Relaxed structures: Fd-3m C(111) on Pnnm RuP2(010)

8 cells of C(111) on 3 of RuP2(010), with [10-1] along [100]; the film is strained by +1.4% and −0.6% in the plane and +0.1% along its normal. The learned potential PET-MAD placed the film on the substrate, for up to three pairs of terminations. DFT then relaxed up to 6 Å on each side of the interface, with the rest of the substrate held and the rest of the film rigid, and the same atoms of each slab alone.

The interface (C112H8P48Ru24), relaxed in r2SCAN+rVV10:
192
Lattice="0 5.1046 0 -8.6668 0 0 0 0 51.2" pbc="T T F"
P -5.778 4.296 6.846
P -2.889 4.296 6.846
P 0 4.296 6.846
Ru -7.225 2.588 7.644
Ru -4.335 2.588 7.644
Ru -1.447 2.588 7.644
P -5.778 0.857 8.298
P -2.889 0.857 8.298
P 0 0.857 8.298
P -7.221 3.389 9.737
P -4.332 3.389 9.737
P -1.443 3.389 9.737
Ru -8.665 0.003 10.509
Ru -5.776 0.003 10.509
Ru -2.888 0.003 10.509
P -7.22 1.716 11.225
P -4.331 1.716 11.225
P -1.442 1.716 11.225
P -5.778 4.277 12.691
P -2.889 4.277 12.691
P 0 4.277 12.691
Ru -7.222 2.552 13.436
Ru -4.333 2.552 13.436
Ru -1.444 2.552 13.436
P -5.778 0.828 14.18
P -2.889 0.828 14.18
P 0 0.828 14.18
P -7.222 3.38 15.637
P -4.333 3.38 15.637
P -1.444 3.38 15.637
Ru -5.778 0 16.381
Ru -2.889 0 16.381
Ru 0 0 16.381
P -7.222 1.724 17.126
P -4.333 1.724 17.126
P -1.444 1.724 17.126
P -5.778 4.277 18.583
P -2.889 4.277 18.583
P 0 4.277 18.583
Ru -7.222 2.552 19.327
Ru -4.333 2.552 19.327
Ru -1.444 2.552 19.327
P -5.778 0.828 20.071
P -2.889 0.828 20.071
P 0 0.828 20.071
P -7.222 3.38 21.529
P -4.333 3.38 21.529
P -1.444 3.38 21.529
Ru -5.778 0 22.273
Ru -2.889 0 22.273
Ru 0 0 22.273
P -7.222 1.724 23.017
P -4.333 1.724 23.017
P -1.444 1.724 23.017
P -0.016 4.248 24.451
P -5.779 4.288 24.496
P -2.872 4.254 24.459
Ru -1.448 2.521 25.236
Ru -7.201 2.556 25.186
Ru -4.351 2.563 25.188
P -8.657 0.785 25.937
P -2.907 0.796 25.957
P -5.777 0.884 26.018
P -7.142 3.467 27.319
P -4.407 3.496 27.315
P -1.444 3.43 27.618
Ru -8.398 0.014 28.089
Ru -3.163 0.041 28.126
Ru -5.777 0.172 28.34
P -1.424 1.389 28.647
P -7.43 1.87 28.669
P -4.162 1.914 28.685
C -7.9 2.39 30.434
C -3.685 2.406 30.449
C -5.783 3.759 30.422
C -7.991 4.973 30.41
C -3.581 4.962 30.406
C -5.776 1.108 30.494
C -1.433 1.202 30.482
C -1.462 3.701 30.623
C -0.009 3.692 30.844
C -6.465 2.44 30.925
C -2.196 2.441 30.93
C -4.349 3.72 30.901
C -6.539 4.971 30.948
C -2.162 4.986 30.925
C -8.661 1.145 30.964
C -4.334 1.107 30.98
C -8.661 1.149 32.503
C -4.339 1.134 32.514
C -6.487 2.431 32.496
C -2.185 2.435 32.52
C -4.341 3.704 32.487
C -0.009 3.693 32.51
C -6.52 4.977 32.505
C -2.159 4.981 32.519
C -2.892 1.146 33.013
C -7.22 1.151 33.014
C -5.053 2.425 33.011
C -0.727 2.422 33.007
C -7.224 3.702 33.003
C -2.897 3.709 33.012
C -5.066 4.971 33.015
C -0.719 4.977 33.01
C -7.223 1.148 34.555
C -2.89 1.148 34.555
C -5.056 2.425 34.555
C -0.723 2.425 34.555
C -7.223 3.701 34.555
C -2.89 3.701 34.555
C -5.056 4.977 34.555
C -0.723 4.977 34.555
C -5.779 1.148 35.07
C -1.445 1.148 35.07
C -7.945 2.425 35.07
C -3.612 2.425 35.07
C -5.779 3.701 35.07
C -1.445 3.701 35.07
C -7.945 4.977 35.07
C -3.612 4.977 35.07
C -5.779 1.148 36.612
C -1.445 1.148 36.612
C -7.945 2.425 36.612
C -3.612 2.425 36.612
C -5.779 3.701 36.612
C -1.445 3.701 36.612
C -7.945 4.977 36.612
C -3.612 4.977 36.612
C -4.334 1.148 37.126
C -0.001 1.148 37.126
C -6.501 2.425 37.126
C -2.167 2.425 37.126
C -4.334 3.701 37.126
C -0.001 3.701 37.126
C -6.501 4.977 37.126
C -2.167 4.977 37.126
C -4.334 1.148 38.669
C -0.001 1.148 38.669
C -6.501 2.425 38.669
C -2.167 2.425 38.669
C -4.334 3.701 38.669
C -0.001 3.701 38.669
C -6.501 4.977 38.669
C -2.167 4.977 38.669
C -7.223 1.148 39.183
C -2.89 1.148 39.183
C -5.056 2.425 39.183
C -0.723 2.425 39.183
C -7.223 3.701 39.183
C -2.89 3.701 39.183
C -5.056 4.977 39.183
C -0.723 4.977 39.183
C -7.22 1.147 40.72
C -2.886 1.147 40.72
C -5.053 2.423 40.72
C -0.72 2.423 40.72
C -7.22 3.699 40.72
C -2.886 3.699 40.72
C -5.053 4.975 40.72
C -0.72 4.975 40.72
C -5.774 1.147 41.232
C -1.44 1.147 41.232
C -7.94 2.423 41.232
C -3.607 2.423 41.232
C -5.774 3.699 41.232
C -1.44 3.699 41.232
C -7.94 4.975 41.232
C -3.607 4.975 41.232
C -5.771 1.146 42.774
C -1.438 1.146 42.774
C -7.938 2.422 42.774
C -3.604 2.422 42.774
C -5.771 3.699 42.774
C -1.438 3.699 42.774
C -7.938 4.975 42.774
C -3.604 4.975 42.774
C -8.658 1.146 43.257
C -4.324 1.146 43.257
C -6.491 2.422 43.257
C -2.158 2.422 43.257
C -8.658 3.698 43.257
C -4.324 3.698 43.257
C -6.491 4.975 43.257
C -2.158 4.975 43.257
H -8.65 1.145 44.357
H -4.317 1.145 44.357
H -6.484 2.421 44.357
H -2.15 2.421 44.357
H -8.65 3.697 44.357
H -4.317 3.697 44.357
H -6.484 4.973 44.357
H -2.15 4.973 44.357
